Relaxed surfaces of Ge2AsTe4 (C2/m)

Miller indices refer to the conventional cell with roughly a = 15.7 Å, b = 4.0 Å, c = 7.1 Å, beta = 116.5°. A slab's termination, or an adsorbate's site, needn't be the most stable one. Unless it was free, the lattice is the bulk crystal's, which may come from another functional.

A (20-1) slab (3 As, 6 Ge and 12 Te atoms), relaxed in r2SCAN+rVV10:
21
Lattice="3.9842 0 0 1.9921 7.8456 0 0 0 30.4272" pbc="T T F"
Te 3.989 6.852 7.115
Te 3.989 2.576 7.646
Ge 1.996 4.511 7.651
As 1.996 7.705 8.843
Te 1.997 5.194 10.264
Ge 3.992 3.103 10.465
Te 1.997 1.024 10.834
Te 3.984 3.594 13.406
Ge 1.987 1.339 13.762
Te 1.988 7.227 13.869
As 1.992 4.619 15.214
Te 1.996 2.01 16.558
Ge 3.989 0.053 16.666
Te 3.984 5.644 17.021
Te 3.979 0.368 19.593
Ge 3.976 6.135 19.962
Te 1.988 4.043 20.163
As 1.988 1.532 21.584
Ge 1.988 4.727 22.776
Te 3.979 6.662 22.781
Te 3.979 2.386 23.312

A (51-1) slab (5 As, 10 Ge and 20 Te atoms), relaxed in r2SCAN+rVV10:
35
Lattice="8.0931 0 0 0.186 9.8608 0 0 0 24.8736" pbc="T T F"
Te 2.505 8.291 6.393
Ge 5.066 9.179 6.909
Te 6.473 6.87 7.041
As 4.582 5.238 7.536
Te 5.936 3.023 7.693
Te 1.927 2.693 7.839
Ge 1.894 0.088 8.289
Te 4.34 9.478 9.591
Te 7.935 9.452 9.585
Ge 4.018 2.487 9.672
Ge 8.141 2.571 9.889
As 2.139 7.246 10.141
Te 4.133 5.427 10.279
Te 8.185 5.362 10.347
Te 2.034 1.942 11.897
Te 6.011 2.022 12.193
As 0 0 12.437
Ge 1.887 4.588 12.382
Ge 6.392 5.273 12.491
Te 2.268 7.839 12.68
Te 6.245 7.918 12.977
Te 0.094 4.499 14.527
Te 4.146 4.434 14.594
As 6.14 2.615 14.733
Ge 0.139 7.29 14.984
Ge 4.261 7.373 15.202
Te 0.344 0.409 15.289
Te 3.939 0.383 15.283
Ge 6.385 9.772 16.585
Te 6.352 7.168 17.034
Te 2.343 6.838 17.18
As 3.698 4.623 17.337
Te 1.806 2.99 17.833
Ge 3.213 0.682 17.965
Te 5.774 1.57 18.48

A (10-1) slab (4 As, 8 Ge and 16 Te atoms), relaxed in r2SCAN+rVV10 with the first 14 atoms held:
28
Lattice="3.9842 0 0 0 13.9491 0 0 0 29.3367" pbc="T T F"
Ge 0 3.484 11.641
As 0 13.877 11.826
Ge 0 10.321 12.011
Te 1.992 1.649 13
Te 1.992 8.607 12.998
Te 0 5.145 14.174
Te 0 12.136 14.176
Ge 1.992 10.422 15.163
As 1.992 6.866 15.348
Ge 1.992 3.311 15.533
Te 0 1.597 16.52
Te 0 8.587 16.522
Te 1.992 5.126 17.698
Te 1.992 12.084 17.696
Te 0 4.891 7.136
Ge 1.992 3.634 8.576
As 1.992 7.075 8.562
Te 0 8.752 9.283
Te 0 1.676 9.496
Te 1.992 12.17 10.639
Te 1.992 5.339 10.694
Ge 0 3.265 18.629
As 0 13.765 18.81
Ge 0 10.085 19.035
Te 1.992 1.652 20.036
Te 1.992 8.57 20.201
Te 0 12.067 21.221
Ge 1.992 10.434 22.159
